Relaxed structures: P6222 NbSi2(10-10) on P42/nmc ZrO2(101)

3 cells of NbSi2(10-10) on 4 of ZrO2(101), with [0001] along [10-1]; the film is strained by +0.2% and −3.8% in the plane and +1.2% along its normal. The learned potential PET-MAD placed the film on the substrate, for up to three pairs of terminations. DFT then relaxed up to 6 Å on each side of the interface, with the rest of the substrate held and the rest of the film rigid, and the same atoms of each slab alone.

The interface (27 Nb, 112 O, 54 Si and 56 Zr atoms), relaxed in r2SCAN+rVV10:
249
Lattice="0 6.3232 0 -14.3834 0 0 0 0 46.08" pbc="T T F"
O -12.605 5.756 6.628
O -9.009 5.756 6.628
O -5.413 5.756 6.628
O -1.818 5.756 6.628
O -14.381 2.259 6.843
O -10.786 2.259 6.843
O -7.19 2.259 6.843
O -3.594 2.259 6.843
Zr -12.59 1.315 7.457
Zr -8.994 1.315 7.457
Zr -5.399 1.315 7.457
Zr -1.803 1.315 7.457
Zr -14.365 4.576 7.574
Zr -10.769 4.576 7.574
Zr -7.173 4.576 7.574
Zr -3.577 4.576 7.574
O -12.579 3.701 8.146
O -8.983 3.701 8.146
O -5.387 3.701 8.146
O -1.791 3.701 8.146
O -10.796 0.112 8.405
O -7.2 0.112 8.405
O -3.604 0.112 8.405
O -0.009 0.112 8.405
O -12.59 1.537 9.541
O -8.995 1.537 9.541
O -5.399 1.537 9.541
O -1.803 1.537 9.541
O -14.379 4.298 9.809
O -10.783 4.298 9.809
O -7.187 4.298 9.809
O -3.591 4.298 9.809
Zr -12.584 3.415 10.402
Zr -8.988 3.415 10.402
Zr -5.392 3.415 10.402
Zr -1.796 3.415 10.402
Zr -14.382 0.289 10.456
Zr -10.786 0.289 10.456
Zr -7.19 0.289 10.456
Zr -3.594 0.289 10.456
O -12.584 5.743 11.028
O -8.988 5.743 11.028
O -5.393 5.743 11.028
O -1.797 5.743 11.028
O -10.789 2.171 11.308
O -7.193 2.171 11.308
O -3.597 2.171 11.308
O -0.001 2.171 11.308
O -12.585 3.611 12.491
O -8.99 3.611 12.491
O -5.394 3.611 12.491
O -1.798 3.611 12.491
O -10.787 0.022 12.786
O -7.192 0.022 12.786
O -3.596 0.022 12.786
O 0 0.022 12.786
Zr -10.787 2.328 13.378
Zr -7.192 2.328 13.378
Zr -3.596 2.328 13.378
Zr 0 2.328 13.378
Zr -12.585 5.489 13.378
Zr -8.99 5.489 13.378
Zr -5.394 5.489 13.378
Zr -1.798 5.489 13.378
O -12.585 1.471 13.97
O -8.99 1.471 13.97
O -5.394 1.471 13.97
O -1.798 1.471 13.97
O -10.787 4.206 14.265
O -7.192 4.206 14.265
O -3.596 4.206 14.265
O 0 4.206 14.265
O -12.585 5.655 15.449
O -8.99 5.655 15.449
O -5.394 5.655 15.449
O -1.798 5.655 15.449
O -10.787 2.067 15.744
O -7.192 2.067 15.744
O -3.596 2.067 15.744
O 0 2.067 15.744
Zr -12.585 1.211 16.336
Zr -8.99 1.211 16.336
Zr -5.394 1.211 16.336
Zr -1.798 1.211 16.336
Zr -10.787 4.372 16.336
Zr -7.192 4.372 16.336
Zr -3.596 4.372 16.336
Zr 0 4.372 16.336
O -12.585 3.516 16.928
O -8.99 3.516 16.928
O -5.394 3.516 16.928
O -1.798 3.516 16.928
O -10.787 6.251 17.223
O -7.192 6.251 17.223
O -3.596 6.251 17.223
O 0 6.251 17.223
O -12.585 1.377 18.407
O -8.99 1.377 18.407
O -5.394 1.377 18.407
O -1.798 1.377 18.407
O -10.787 4.112 18.702
O -7.192 4.112 18.702
O -3.596 4.112 18.702
O 0 4.112 18.702
Zr -10.787 0.094 19.294
Zr -7.192 0.094 19.294
Zr -3.596 0.094 19.294
Zr 0 0.094 19.294
Zr -12.585 3.256 19.294
Zr -8.99 3.256 19.294
Zr -5.394 3.256 19.294
Zr -1.798 3.256 19.294
O -12.585 5.561 19.886
O -8.99 5.561 19.886
O -5.394 5.561 19.886
O -1.798 5.561 19.886
O -10.787 1.973 20.181
O -7.192 1.973 20.181
O -3.596 1.973 20.181
O 0 1.973 20.181
O -1.789 3.401 21.349
O -12.566 3.443 21.378
O -5.433 3.396 21.352
O -9.032 3.477 21.382
O -10.828 6.137 21.672
O -7.171 6.127 21.668
O -14.349 6.175 21.673
O -3.596 6.157 21.664
Zr -7.223 2.111 22.224
Zr -3.551 2.08 22.246
Zr -10.738 2.209 22.234
Zr -5.386 5.256 22.205
Zr -1.768 5.279 22.209
Zr -14.324 2.12 22.254
Zr -9.025 5.376 22.333
Zr -12.595 5.312 22.357
O -8.995 1.235 22.644
O -1.745 1.288 22.84
O -5.417 1.277 22.888
O -12.495 1.359 22.921
O -3.614 3.954 23.077
O 0.001 3.982 23.132
O -7.232 3.992 23.15
O -10.831 4.084 23.244
O -1.831 5.431 24.207
O -5.351 5.396 24.282
O -9.003 5.552 24.449
O -12.935 5.658 24.395
O -3.59 1.696 24.521
O -7.249 1.778 24.582
O -14.334 1.819 24.664
O -10.573 1.907 24.674
Zr -5.381 0.985 25.058
Zr -3.565 4.095 25.119
Zr -1.741 0.997 25.181
Zr -12.429 1.215 25.198
Zr -7.079 4.091 25.154
Zr -0.053 4.217 25.185
Zr -10.613 4.155 25.317
Zr -8.87 1.058 25.586
O -1.821 3.204 25.64
O -12.544 3.374 25.641
O -5.356 3.131 25.68
O -8.832 3.299 25.878
O -7.041 6.01 26.076
O -10.975 6.105 26.114
O -3.489 5.808 26.191
O -0.685 5.918 26.33
Nb -2.181 5.839 27.911
Nb -11.687 5.865 28.004
Nb -7.011 5.904 28.061
Si -3.051 1.801 28.313
Si -12.876 1.666 28.412
Si -8.265 1.641 28.496
Si -10.73 3.638 28.463
Si -1.073 3.722 28.62
Si -5.888 3.781 28.63
Si -4.568 5.882 29.143
Si -14.1 5.85 29.164
Si -9.376 5.808 29.201
Nb -10.594 1.6 29.946
Nb -5.855 1.626 29.919
Nb -3.414 3.746 29.922
Nb -0.949 1.601 29.951
Nb -12.984 3.723 29.956
Nb -8.192 3.724 30
Si -11.776 5.821 30.794
Si -6.984 5.833 30.816
Si -2.189 5.842 30.75
Si -3.337 1.616 31.32
Si -12.909 1.608 31.364
Si -8.135 1.606 31.386
Si -10.638 3.725 31.37
Si -5.845 3.736 31.368
Si -1.062 3.736 31.354
Nb -14.18 5.832 32.053
Nb -9.393 5.831 32.074
Nb -4.583 5.841 32.051
Si -10.658 1.622 32.694
Si -5.857 1.625 32.671
Si -1.063 1.622 32.68
Si -12.919 3.719 32.684
Si -8.12 3.723 32.691
Si -3.329 3.718 32.672
Si -11.788 5.832 33.376
Si -6.984 5.837 33.381
Si -2.195 5.833 33.37
Nb -12.98 1.623 34.129
Nb -8.186 1.623 34.129
Nb -3.392 1.623 34.129
Nb -10.583 3.725 34.129
Nb -5.788 3.725 34.129
Nb -0.994 3.725 34.129
Si -14.178 5.836 34.92
Si -9.384 5.836 34.92
Si -4.589 5.836 34.92
Si -10.528 1.609 35.556
Si -5.734 1.609 35.556
Si -0.939 1.609 35.556
Si -13.03 3.741 35.55
Si -8.235 3.741 35.55
Si -3.441 3.741 35.55
Nb -11.781 5.837 36.199
Nb -6.987 5.837 36.199
Nb -2.192 5.837 36.199
Si -13.058 1.621 36.84
Si -8.264 1.621 36.84
Si -3.469 1.621 36.84
Si -10.498 3.732 36.84
Si -5.704 3.732 36.84
Si -0.909 3.732 36.84
Si -14.175 5.84 37.718
Si -9.38 5.84 37.718
Si -4.586 5.84 37.718
Nb -10.632 1.66 38.272
Nb -5.837 1.66 38.272
Nb -1.043 1.66 38.272
Nb -12.925 3.696 38.265
Nb -8.131 3.696 38.265
Nb -3.337 3.696 38.265
Si -11.78 5.84 39.041
Si -6.986 5.84 39.041
Si -2.191 5.84 39.041
Si -13.162 1.391 39.479
Si -8.368 1.391 39.479
Si -3.573 1.391 39.479
Si -10.389 3.977 39.478
Si -5.594 3.977 39.478
Si -0.8 3.977 39.478

The strained slab of P6222 NbSi2(10-10) alone (27 Nb and 54 Si atoms), relaxed in r2SCAN+rVV10:
81
Lattice="0 6.3232 0 -14.3834 0 0 0 0 25.6" pbc="T T F"
Nb -11.837 5.729 7.072
Nb -7.042 5.729 7.071
Nb -2.248 5.729 7.072
Si -12.904 1.564 7.495
Si -8.11 1.563 7.495
Si -3.315 1.564 7.495
Si -10.771 3.571 7.496
Si -5.977 3.571 7.497
Si -1.182 3.571 7.496
Si -14.234 5.729 8.127
Si -9.439 5.729 8.127
Si -4.645 5.729 8.127
Nb -10.612 1.505 8.958
Nb -5.818 1.505 8.958
Nb -1.023 1.505 8.958
Nb -13.062 3.629 8.958
Nb -8.268 3.629 8.958
Nb -3.474 3.629 8.958
Si -11.838 5.729 9.756
Si -7.043 5.729 9.755
Si -2.249 5.729 9.756
Si -12.963 1.504 10.353
Si -8.168 1.504 10.353
Si -3.374 1.504 10.353
Si -10.711 3.631 10.353
Si -5.917 3.631 10.353
Si -1.122 3.631 10.353
Nb -14.235 5.729 11.05
Nb -9.441 5.729 11.05
Nb -4.646 5.729 11.05
Si -10.706 1.521 11.681
Si -5.912 1.521 11.681
Si -1.117 1.521 11.681
Si -12.97 3.614 11.68
Si -8.175 3.614 11.68
Si -3.381 3.614 11.68
Si -11.838 5.729 12.373
Si -7.043 5.729 12.373
Si -2.249 5.729 12.373
Nb -13.037 1.516 13.126
Nb -8.243 1.516 13.126
Nb -3.449 1.516 13.126
Nb -10.64 3.619 13.125
Nb -5.845 3.619 13.125
Nb -1.051 3.619 13.125
Si -14.235 5.729 13.917
Si -9.441 5.729 13.917
Si -4.646 5.729 13.917
Si -13.086 3.635 14.547
Si -8.292 3.635 14.547
Si -3.498 3.635 14.547
Si -10.585 1.503 14.552
Si -5.791 1.503 14.552
Si -0.996 1.503 14.552
Nb -11.838 5.73 15.195
Nb -7.044 5.73 15.195
Nb -2.249 5.73 15.195
Si -13.115 1.515 15.836
Si -8.321 1.515 15.836
Si -3.526 1.515 15.836
Si -10.555 3.626 15.836
Si -5.761 3.626 15.836
Si -0.966 3.626 15.836
Si -14.232 5.733 16.714
Si -9.437 5.733 16.714
Si -4.643 5.733 16.714
Nb -10.689 1.554 17.268
Nb -5.894 1.554 17.268
Nb -1.1 1.554 17.268
Nb -12.982 3.59 17.262
Nb -8.188 3.59 17.262
Nb -3.393 3.59 17.262
Si -11.837 5.734 18.037
Si -7.043 5.734 18.037
Si -2.248 5.734 18.037
Si -13.219 1.285 18.475
Si -8.425 1.285 18.475
Si -3.63 1.285 18.475
Si -10.446 3.871 18.475
Si -5.651 3.871 18.475
Si -0.857 3.871 18.475

The interface (27 Nb, 112 O, 54 Si and 56 Zr atoms), relaxed in r2SCAN+rVV10:
249
Lattice="0 6.3232 0 -14.3834 0 0 0 0 46.08" pbc="T T F"
O -12.605 5.756 6.562
O -9.009 5.756 6.562
O -5.413 5.756 6.562
O -1.818 5.756 6.562
O -14.381 2.259 6.778
O -10.786 2.259 6.778
O -7.19 2.259 6.778
O -3.594 2.259 6.778
Zr -12.59 1.315 7.391
Zr -8.994 1.315 7.391
Zr -5.399 1.315 7.391
Zr -1.803 1.315 7.391
Zr -14.365 4.576 7.508
Zr -10.769 4.576 7.508
Zr -7.173 4.576 7.508
Zr -3.577 4.576 7.508
O -12.579 3.701 8.08
O -8.983 3.701 8.08
O -5.387 3.701 8.08
O -1.791 3.701 8.08
O -10.796 0.112 8.339
O -7.2 0.112 8.339
O -3.604 0.112 8.339
O -0.009 0.112 8.339
O -12.59 1.537 9.476
O -8.995 1.537 9.476
O -5.399 1.537 9.476
O -1.803 1.537 9.476
O -14.379 4.298 9.744
O -10.783 4.298 9.744
O -7.187 4.298 9.744
O -3.591 4.298 9.744
Zr -12.584 3.415 10.336
Zr -8.988 3.415 10.336
Zr -5.392 3.415 10.336
Zr -1.796 3.415 10.336
Zr -14.382 0.289 10.391
Zr -10.786 0.289 10.391
Zr -7.19 0.289 10.391
Zr -3.594 0.289 10.391
O -12.584 5.743 10.963
O -8.988 5.743 10.963
O -5.393 5.743 10.963
O -1.797 5.743 10.963
O -10.789 2.171 11.242
O -7.193 2.171 11.242
O -3.597 2.171 11.242
O -0.001 2.171 11.242
O -12.585 3.611 12.426
O -8.99 3.611 12.426
O -5.394 3.611 12.426
O -1.798 3.611 12.426
O -10.787 0.022 12.721
O -7.192 0.022 12.721
O -3.596 0.022 12.721
O 0 0.022 12.721
Zr -10.787 2.328 13.313
Zr -7.192 2.328 13.313
Zr -3.596 2.328 13.313
Zr 0 2.328 13.313
Zr -12.585 5.489 13.313
Zr -8.99 5.489 13.313
Zr -5.394 5.489 13.313
Zr -1.798 5.489 13.313
O -12.585 1.471 13.905
O -8.99 1.471 13.905
O -5.394 1.471 13.905
O -1.798 1.471 13.905
O -10.787 4.206 14.199
O -7.192 4.206 14.199
O -3.596 4.206 14.199
O 0 4.206 14.199
O -12.585 5.655 15.383
O -8.99 5.655 15.383
O -5.394 5.655 15.383
O -1.798 5.655 15.383
O -10.787 2.067 15.678
O -7.192 2.067 15.678
O -3.596 2.067 15.678
O 0 2.067 15.678
Zr -12.585 1.211 16.27
Zr -8.99 1.211 16.27
Zr -5.394 1.211 16.27
Zr -1.798 1.211 16.27
Zr -10.787 4.372 16.27
Zr -7.192 4.372 16.27
Zr -3.596 4.372 16.27
Zr 0 4.372 16.27
O -12.585 3.516 16.862
O -8.99 3.516 16.862
O -5.394 3.516 16.862
O -1.798 3.516 16.862
O -10.787 6.251 17.157
O -7.192 6.251 17.157
O -3.596 6.251 17.157
O 0 6.251 17.157
O -12.585 1.377 18.341
O -8.99 1.377 18.341
O -5.394 1.377 18.341
O -1.798 1.377 18.341
O -10.787 4.112 18.636
O -7.192 4.112 18.636
O -3.596 4.112 18.636
O 0 4.112 18.636
Zr -10.787 0.094 19.228
Zr -7.192 0.094 19.228
Zr -3.596 0.094 19.228
Zr 0 0.094 19.228
Zr -12.585 3.256 19.228
Zr -8.99 3.256 19.228
Zr -5.394 3.256 19.228
Zr -1.798 3.256 19.228
O -12.585 5.561 19.82
O -8.99 5.561 19.82
O -5.394 5.561 19.82
O -1.798 5.561 19.82
O -10.787 1.973 20.115
O -7.192 1.973 20.115
O -3.596 1.973 20.115
O 0 1.973 20.115
O -5.378 3.395 21.299
O -12.629 3.453 21.312
O -8.999 3.451 21.29
O -1.739 3.458 21.303
O -10.834 6.115 21.593
O -7.161 6.141 21.575
O -3.601 6.129 21.614
O -14.365 6.152 21.639
Zr -5.409 5.263 22.136
Zr -10.782 2.1 22.158
Zr -7.226 2.114 22.178
Zr -3.58 2.064 22.175
Zr -0.002 2.139 22.159
Zr -8.989 5.339 22.198
Zr -12.579 5.318 22.264
Zr -1.797 5.332 22.274
O -9.015 1.221 22.538
O -1.779 1.258 22.7
O -12.588 1.319 22.808
O -5.389 1.288 22.84
O -3.515 3.921 23.086
O -10.804 3.959 23.099
O -7.211 4.013 23.058
O -0.009 4.048 23.155
O -5.307 5.394 24.168
O -9.039 5.505 24.242
O -7.293 1.714 24.402
O -12.466 5.563 24.398
O -1.922 5.556 24.393
O -3.583 1.687 24.631
O -0.022 1.794 24.635
O -10.687 1.72 24.679
Zr -5.513 0.93 25.091
Zr -3.674 4.026 25.088
Zr -10.683 4.1 25.101
Zr -7.199 4.175 25.083
Zr -12.562 1.138 25.224
Zr -0.002 4.129 25.151
Zr -1.8 1.082 25.373
Zr -8.845 0.996 25.502
O -5.464 3.14 25.575
O -12.56 3.314 25.589
O -1.803 3.289 25.642
O -8.925 3.233 25.691
O -7.117 5.994 25.963
O -0.067 5.9 26.333
O -10.136 5.713 26.44
O -4.219 5.687 26.362
Si -12.27 1.595 27.983
Si -2.663 1.692 27.996
Si -7.456 1.857 28.04
Si -14.361 5.638 28.041
Si -4.58 5.659 28.009
Si -9.795 5.505 28.087
Si -6.063 3.723 28.698
Si -1.342 3.657 28.692
Si -11.066 3.565 28.773
Nb -9.751 1.448 29.393
Nb -4.991 1.51 29.4
Nb -7.32 5.846 29.378
Nb -0.191 1.497 29.454
Nb -12.1 5.778 29.497
Nb -2.435 5.814 29.496
Si -8.502 3.643 29.937
Si -3.722 3.664 30.021
Si -13.34 3.641 30.076
Si -12.222 1.568 30.836
Si -7.41 1.589 30.817
Si -2.637 1.596 30.833
Si -4.811 5.76 30.849
Si -9.608 5.729 30.865
Si -0.015 5.749 30.888
Nb -10.927 3.655 31.499
Nb -6.128 3.674 31.482
Nb -1.341 3.671 31.498
Si -9.664 1.555 32.126
Si -4.882 1.563 32.136
Si -0.09 1.563 32.149
Si -7.375 5.785 32.109
Si -12.168 5.771 32.16
Si -2.585 5.783 32.15
Si -13.319 3.665 32.797
Si -8.519 3.667 32.785
Si -3.729 3.668 32.789
Nb -12.118 1.558 33.586
Nb -7.324 1.558 33.586
Nb -2.53 1.558 33.586
Nb -9.722 5.778 33.586
Nb -4.927 5.778 33.586
Nb -0.133 5.778 33.586
Si -10.919 3.668 34.351
Si -6.124 3.668 34.351
Si -1.33 3.668 34.351
Si -9.782 1.551 35.022
Si -4.988 1.551 35.022
Si -0.193 1.551 35.022
Si -12.052 5.785 35.026
Si -7.258 5.785 35.026
Si -2.463 5.785 35.026
Nb -13.318 3.669 35.645
Nb -8.523 3.669 35.645
Nb -3.729 3.669 35.645
Si -12.09 1.567 36.366
Si -7.295 1.567 36.366
Si -2.501 1.567 36.366
Si -9.745 5.772 36.372
Si -4.951 5.772 36.372
Si -0.157 5.772 36.372
Si -10.921 3.671 36.946
Si -6.126 3.671 36.946
Si -1.332 3.671 36.946
Nb -9.755 1.576 37.749
Nb -4.961 1.576 37.749
Nb -0.166 1.576 37.749
Nb -12.081 5.77 37.755
Nb -7.287 5.77 37.755
Nb -2.492 5.77 37.755
Si -13.32 3.675 38.577
Si -8.525 3.675 38.577
Si -3.731 3.675 38.577
Si -12.089 1.511 39.27
Si -7.295 1.511 39.27
Si -2.501 1.511 39.27
Si -9.742 5.845 39.29
Si -4.947 5.845 39.29
Si -0.153 5.845 39.29
Nb -10.922 3.68 39.593
Nb -6.128 3.68 39.593
Nb -1.334 3.68 39.593

The strained slab of P6222 NbSi2(10-10) alone (27 Nb and 54 Si atoms), relaxed in r2SCAN+rVV10:
81
Lattice="0 6.3232 0 -14.3834 0 0 0 0 25.6" pbc="T T F"
Si -12.274 1.801 7.075
Si -7.479 1.802 7.076
Si -2.685 1.802 7.076
Si -14.339 5.511 7.076
Si -9.544 5.511 7.077
Si -4.75 5.511 7.076
Si -10.91 3.657 7.6
Si -6.115 3.657 7.6
Si -1.32 3.657 7.6
Nb -9.764 1.503 8.294
Nb -4.97 1.504 8.294
Nb -0.175 1.504 8.294
Nb -12.054 5.81 8.294
Nb -7.259 5.81 8.294
Nb -2.465 5.81 8.294
Si -13.306 3.657 8.977
Si -8.512 3.657 8.977
Si -3.717 3.657 8.977
Si -12.196 1.566 9.726
Si -7.401 1.566 9.726
Si -2.607 1.566 9.726
Si -9.622 5.748 9.726
Si -4.828 5.748 9.726
Si -0.033 5.748 9.726
Nb -10.909 3.657 10.404
Nb -6.114 3.657 10.404
Nb -1.32 3.657 10.404
Si -9.652 1.551 11.022
Si -4.858 1.551 11.022
Si -0.064 1.551 11.021
Si -12.165 5.764 11.022
Si -7.37 5.763 11.022
Si -2.576 5.764 11.022
Si -13.306 3.657 11.697
Si -8.511 3.657 11.697
Si -3.717 3.657 11.697
Nb -12.107 1.547 12.471
Nb -7.313 1.547 12.471
Nb -2.518 1.547 12.471
Nb -9.71 5.767 12.472
Nb -4.916 5.767 12.472
Nb -0.121 5.767 12.472
Si -10.907 3.658 13.237
Si -6.113 3.658 13.237
Si -1.318 3.658 13.237
Si -9.771 1.54 13.907
Si -4.976 1.54 13.907
Si -0.182 1.54 13.907
Si -12.041 5.774 13.912
Si -7.246 5.774 13.912
Si -2.452 5.774 13.912
Nb -13.306 3.658 14.531
Nb -8.511 3.658 14.531
Nb -3.717 3.658 14.531
Si -12.079 1.557 15.251
Si -7.284 1.557 15.251
Si -2.49 1.557 15.251
Si -9.734 5.761 15.258
Si -4.939 5.761 15.258
Si -0.145 5.761 15.258
Si -10.909 3.661 15.832
Si -6.115 3.661 15.832
Si -1.32 3.661 15.832
Nb -9.743 1.565 16.634
Nb -4.949 1.565 16.634
Nb -0.155 1.565 16.634
Nb -12.07 5.759 16.641
Nb -7.275 5.759 16.641
Nb -2.481 5.759 16.641
Si -13.308 3.664 17.463
Si -8.514 3.664 17.463
Si -3.72 3.664 17.463
Si -12.078 1.501 18.155
Si -7.284 1.501 18.155
Si -2.489 1.501 18.155
Si -9.73 5.834 18.175
Si -4.936 5.834 18.175
Si -0.141 5.834 18.175
Nb -10.911 3.67 18.479
Nb -6.117 3.67 18.479
Nb -1.322 3.67 18.479

The interface (27 Nb, 112 O, 54 Si and 56 Zr atoms), relaxed in r2SCAN+rVV10:
249
Lattice="0 6.3232 0 -14.3834 0 0 0 0 46.08" pbc="T T F"
O -12.605 5.756 6.594
O -9.009 5.756 6.594
O -5.413 5.756 6.594
O -1.818 5.756 6.594
O -14.381 2.259 6.81
O -10.786 2.259 6.81
O -7.19 2.259 6.81
O -3.594 2.259 6.81
Zr -12.59 1.315 7.424
Zr -8.994 1.315 7.424
Zr -5.399 1.315 7.424
Zr -1.803 1.315 7.424
Zr -14.365 4.576 7.54
Zr -10.769 4.576 7.54
Zr -7.173 4.576 7.54
Zr -3.577 4.576 7.54
O -12.579 3.701 8.112
O -8.983 3.701 8.112
O -5.387 3.701 8.112
O -1.791 3.701 8.112
O -10.796 0.112 8.371
O -7.2 0.112 8.371
O -3.604 0.112 8.371
O -0.009 0.112 8.371
O -12.59 1.537 9.508
O -8.995 1.537 9.508
O -5.399 1.537 9.508
O -1.803 1.537 9.508
O -14.379 4.298 9.776
O -10.783 4.298 9.776
O -7.187 4.298 9.776
O -3.591 4.298 9.776
Zr -14.382 0.289 10.423
Zr -10.786 0.289 10.423
Zr -7.19 0.289 10.423
Zr -3.594 0.289 10.423
Zr -12.584 3.415 10.368
Zr -8.988 3.415 10.368
Zr -5.392 3.415 10.368
Zr -1.796 3.415 10.368
O -12.584 5.743 10.995
O -8.988 5.743 10.995
O -5.393 5.743 10.995
O -1.797 5.743 10.995
O -10.789 2.171 11.274
O -7.193 2.171 11.274
O -3.597 2.171 11.274
O -0.001 2.171 11.274
O -12.585 3.611 12.458
O -8.99 3.611 12.458
O -5.394 3.611 12.458
O -1.798 3.611 12.458
O -10.787 0.022 12.753
O -7.192 0.022 12.753
O -3.596 0.022 12.753
O 0 0.022 12.753
Zr -10.787 2.328 13.345
Zr -7.192 2.328 13.345
Zr -3.596 2.328 13.345
Zr 0 2.328 13.345
Zr -12.585 5.489 13.345
Zr -8.99 5.489 13.345
Zr -5.394 5.489 13.345
Zr -1.798 5.489 13.345
O -12.585 1.471 13.937
O -8.99 1.471 13.937
O -5.394 1.471 13.937
O -1.798 1.471 13.937
O -10.787 4.206 14.232
O -7.192 4.206 14.232
O -3.596 4.206 14.232
O 0 4.206 14.232
O -12.585 5.655 15.416
O -8.99 5.655 15.416
O -5.394 5.655 15.416
O -1.798 5.655 15.416
O -10.787 2.067 15.71
O -7.192 2.067 15.71
O -3.596 2.067 15.71
O 0 2.067 15.71
Zr -12.585 1.211 16.303
Zr -8.99 1.211 16.303
Zr -5.394 1.211 16.303
Zr -1.798 1.211 16.303
Zr -10.787 4.372 16.303
Zr -7.192 4.372 16.303
Zr -3.596 4.372 16.303
Zr 0 4.372 16.303
O -12.585 3.516 16.895
O -8.99 3.516 16.895
O -5.394 3.516 16.895
O -1.798 3.516 16.895
O -10.787 6.251 17.189
O -7.192 6.251 17.189
O -3.596 6.251 17.189
O 0 6.251 17.189
O -12.585 1.377 18.373
O -8.99 1.377 18.373
O -5.394 1.377 18.373
O -1.798 1.377 18.373
O -10.787 4.112 18.668
O -7.192 4.112 18.668
O -3.596 4.112 18.668
O 0 4.112 18.668
Zr -10.787 0.094 19.26
Zr -7.192 0.094 19.26
Zr -3.596 0.094 19.26
Zr 0 0.094 19.26
Zr -12.585 3.256 19.26
Zr -8.99 3.256 19.26
Zr -5.394 3.256 19.26
Zr -1.798 3.256 19.26
O -12.585 5.561 19.852
O -8.99 5.561 19.852
O -5.394 5.561 19.852
O -1.798 5.561 19.852
O -10.787 1.973 20.147
O -7.192 1.973 20.147
O -3.596 1.973 20.147
O 0 1.973 20.147
O -5.411 3.406 21.322
O -1.784 3.38 21.324
O -12.525 3.455 21.327
O -9.03 3.458 21.348
O -14.378 6.133 21.593
O -7.199 6.156 21.65
O -3.604 6.163 21.587
O -10.785 6.175 21.653
Zr -1.802 5.281 22.108
Zr -3.599 2.115 22.208
Zr -0.002 2.103 22.202
Zr -10.808 2.187 22.221
Zr -5.409 5.28 22.18
Zr -7.203 2.124 22.257
Zr -12.571 5.334 22.264
Zr -8.988 5.324 22.294
O -1.79 1.188 22.803
O -12.625 1.296 22.774
O -9.015 1.308 22.799
O -5.365 1.307 22.839
O -3.594 4.041 23.009
O -14.314 3.981 23.055
O -7.221 3.976 23.144
O -10.794 4.108 23.176
O -1.711 5.319 24.178
O -5.39 5.458 24.204
O -12.768 5.627 24.384
O -8.85 5.58 24.414
O -10.86 1.774 24.503
O -3.465 1.936 24.506
O -7.197 1.643 24.61
O -0.126 1.884 24.645
Zr -3.665 4.188 25.036
Zr -1.875 0.806 25.067
Zr -0.002 4.187 25.084
Zr -5.308 1.043 25.186
Zr -9.09 1.161 25.215
Zr -10.747 4.284 25.239
Zr -7.114 4.281 25.233
Zr -12.664 1.172 25.293
O -12.58 3.33 25.385
O -5.379 3.227 25.498
O -8.997 3.32 25.531
O -3.503 6.027 25.869
O -1.904 3.443 26.069
O -10.718 6.12 26.238
O -0.349 5.941 26.257
O -6.429 5.974 26.369
Si -1.409 3.465 27.718
Si -13.73 2.056 27.831
Si -4.139 1.668 27.901
Si -8.776 1.657 28.02
Si -11.635 3.477 27.972
Si -7.091 3.477 28.008
Nb -5.646 5.795 28.249
Nb -10.344 5.822 28.281
Nb -0.56 5.865 28.308
Si -1.969 1.556 29.032
Si -4.37 3.723 29.129
Si -6.635 1.528 29.317
Si -11.358 1.568 29.325
Si -9.15 3.754 29.258
Si -13.812 3.854 29.369
Si -3.102 5.767 29.48
Si -7.934 5.813 29.568
Si -12.617 5.871 29.633
Nb -13.862 1.605 30.536
Nb -1.922 3.707 30.537
Nb -9.041 1.571 30.624
Nb -4.235 1.577 30.571
Nb -6.719 3.733 30.583
Nb -11.479 3.75 30.627
Si -0.703 5.824 31.334
Si -10.26 5.826 31.422
Si -5.478 5.812 31.369
Si -11.412 1.616 32.03
Si -6.601 1.607 32.028
Si -1.819 1.613 31.995
Si -13.953 3.707 32.022
Si -9.123 3.711 32.03
Si -4.334 3.701 31.99
Nb -3.077 5.815 32.649
Nb -12.672 5.825 32.656
Nb -7.869 5.822 32.693
Si -13.922 1.606 33.349
Si -9.127 1.606 33.349
Si -4.333 1.606 33.349
Si -11.415 3.712 33.347
Si -6.62 3.712 33.347
Si -1.826 3.712 33.347
Si -10.273 5.821 34.007
Si -5.478 5.821 34.007
Si -0.684 5.821 34.007
Nb -11.471 1.61 34.754
Nb -6.676 1.61 34.754
Nb -1.882 1.61 34.754
Nb -13.868 3.71 34.751
Nb -9.073 3.71 34.751
Nb -4.279 3.71 34.751
Si -12.672 5.822 35.559
Si -7.877 5.822 35.559
Si -3.083 5.822 35.559
Si -13.8 1.637 36.229
Si -9.005 1.637 36.229
Si -4.211 1.637 36.229
Si -11.527 3.687 36.223
Si -6.733 3.687 36.223
Si -1.938 3.687 36.223
Nb -10.273 5.824 36.798
Nb -5.478 5.824 36.798
Nb -0.684 5.824 36.798
Si -11.512 1.567 37.626
Si -6.718 1.567 37.626
Si -1.923 1.567 37.626
Si -13.821 3.769 37.629
Si -9.027 3.769 37.629
Si -4.232 3.769 37.629
Si -12.648 5.829 38.18
Si -7.853 5.829 38.18
Si -3.059 5.829 38.18
Nb -13.907 1.636 38.891
Nb -9.112 1.636 38.891
Nb -4.318 1.636 38.891
Nb -11.422 3.693 38.883
Nb -6.628 3.693 38.883
Nb -1.833 3.693 38.883
Si -10.088 5.729 39.581
Si -5.293 5.729 39.581
Si -0.499 5.729 39.581
